Relaxed crystal structures

LuYBr3 (C2/m), relaxed in r2SCAN+rVV10:
{"group": "C2/m", "cell": {"a": 16.515, "b": 3.815, "c": 10.68, "beta": 120.44}, "sites": [["Lu", "4i", 0.0771, 0, 0.9556], ["Y", "4i", 0.633, 0, 0.2844], ["Br", "4i", 0.7213, 0, 0.1149], ["Br", "4i", 0.4521, 0, 0.261], ["Br", "4i", 0.1598, 0, 0.5123]]}

HgScBr3 (P-3), relaxed in r2SCAN+rVV10:
{"group": "P-3", "cell": {"a": 6.623, "c": 15.915}, "sites": [["Hg", "1a", 0, 0, 0], ["Hg", "3e", 0.5, 0, 0], ["Sc", "2c", 0, 0, 0.3042], ["Sc", "2d", "1/3", "2/3", 0.3037], ["Br", "6g", 0.0145, 0.3339, 0.3995], ["Br", "6g", 0.3159, 0.3328, 0.2074]]}

YHgBr3 (P-3), relaxed in r2SCAN+rVV10:
{"group": "P-3", "cell": {"a": 6.975, "c": 16.227}, "sites": [["Hg", "1a", 0, 0, 0], ["Hg", "3e", 0.5, 0, 0], ["Y", "2c", 0, 0, 0.3049], ["Y", "2d", "1/3", "2/3", 0.3035], ["Br", "6g", 0.0117, 0.3346, 0.4025], ["Br", "6g", 0.3175, 0.3318, 0.2048]]}
